Relaxed surfaces of InGaAsP (R3m)

Miller indices refer to the conventional cell with roughly a = 4.1 Å, c = 20.4 Å. A slab's termination, or an adsorbate's site, needn't be the most stable one. Unless it was free, the lattice is the bulk crystal's, which may come from another functional.

A (11-20) slab (7 As, 7 Ga, 7 In and 7 P atoms), relaxed in r2SCAN+rVV10:
28
Lattice="7.0425 0 0 2.3475 6.7067 0 0 0 26.5379" pbc="T T F"
As 4.824 5.661 6.682
P 7.046 2.606 7.247
In 0.293 0.109 7.452
Ga 4.93 3.485 7.772
In 5.791 6.64 8.964
As 8.16 5.634 9.138
P 3.427 2.489 9.315
Ga 8.133 3.194 9.272
As 4.67 5.669 11.142
In 9.326 6.671 11.217
P 6.977 2.514 11.29
Ga 4.638 3.216 11.302
P 3.444 2.508 13.269
Ga 8.147 3.21 13.269
As 8.165 5.646 13.269
In 5.792 6.652 13.269
P 6.977 2.514 15.248
Ga 4.638 3.216 15.236
In 9.326 6.671 15.321
As 4.67 5.669 15.396
P 3.427 2.489 17.223
Ga 8.133 3.194 17.266
As 8.16 5.634 17.4
In 5.791 6.64 17.574
Ga 4.93 3.485 18.766
In 0.293 0.109 19.086
P 7.046 2.606 19.291
As 4.824 5.661 19.856

A (01-18) slab (7 As, 7 Ga, 7 In and 7 P atoms), relaxed in r2SCAN+rVV10 with the first 12 atoms held:
28
Lattice="4.066 0 0 0 11.5391 0 0 0 26.7968" pbc="T T F"
As 0 1.468 11.263
Ga 2.033 8.728 11.329
In 2.033 3.019 11.414
P 0 7.365 11.44
As 2.033 10.142 13.31
Ga 0 5.862 13.376
In 0 0.153 13.461
P 2.033 4.499 13.487
Ga 2.033 2.997 15.422
As 0 7.277 15.356
P 0 1.634 15.534
In 2.033 8.827 15.507
As 0 7.224 6.783
P 0 1.258 7.339
In 2.033 8.552 7.579
Ga 2.033 2.379 7.877
As 2.033 4.413 9.18
In 0 6.038 9.175
Ga 0 11.52 9.328
P 2.033 10.216 9.467
P 2.033 10.462 17.439
Ga 0 0.23 17.514
As 2.033 4.353 17.497
In 0 5.964 17.625
Ga 2.033 8.665 18.926
In 2.033 2.452 19.235
P 0 7.627 19.573
As 0 1.029 19.86

A (11-20) slab (10 As, 10 Ga, 10 In and 10 P atoms), relaxed in r2SCAN+rVV10 with the first 16 atoms held:
40
Lattice="7.0425 0 0 2.3475 6.7067 0 0 0 32.6369" pbc="T T F"
P 3.521 2.544 13.269
Ga 1.174 3.246 13.269
As 8.216 5.68 13.269
In 5.869 6.704 13.269
P 7.042 2.544 15.302
Ga 4.695 3.246 15.302
As 4.695 5.68 15.302
In 2.347 6.704 15.302
P 3.521 2.544 17.335
Ga 1.174 3.246 17.335
As 8.216 5.68 17.335
In 5.869 6.704 17.335
P 7.042 2.544 19.368
Ga 4.695 3.246 19.368
As 4.695 5.68 19.368
In 2.347 6.704 19.368
As 4.895 5.689 6.673
P 7.117 2.631 7.261
In 0.365 0.132 7.454
Ga 5 3.518 7.775
In 5.859 6.673 8.955
As 8.228 5.663 9.138
P 3.5 2.521 9.321
Ga 1.164 3.224 9.283
As 4.747 5.711 11.136
In 2.352 6.69 11.219
P 7.044 2.537 11.302
Ga 4.715 3.261 11.303
P 3.523 2.537 21.335
Ga 1.193 3.261 21.334
In 5.873 6.69 21.418
As 8.268 5.711 21.501
P 7.021 2.521 23.316
Ga 4.685 3.224 23.354
As 4.706 5.663 23.499
In 2.338 6.673 23.682
Ga 1.479 3.518 24.862
In 3.886 0.132 25.183
P 3.595 2.631 25.375
As 8.416 5.689 25.964
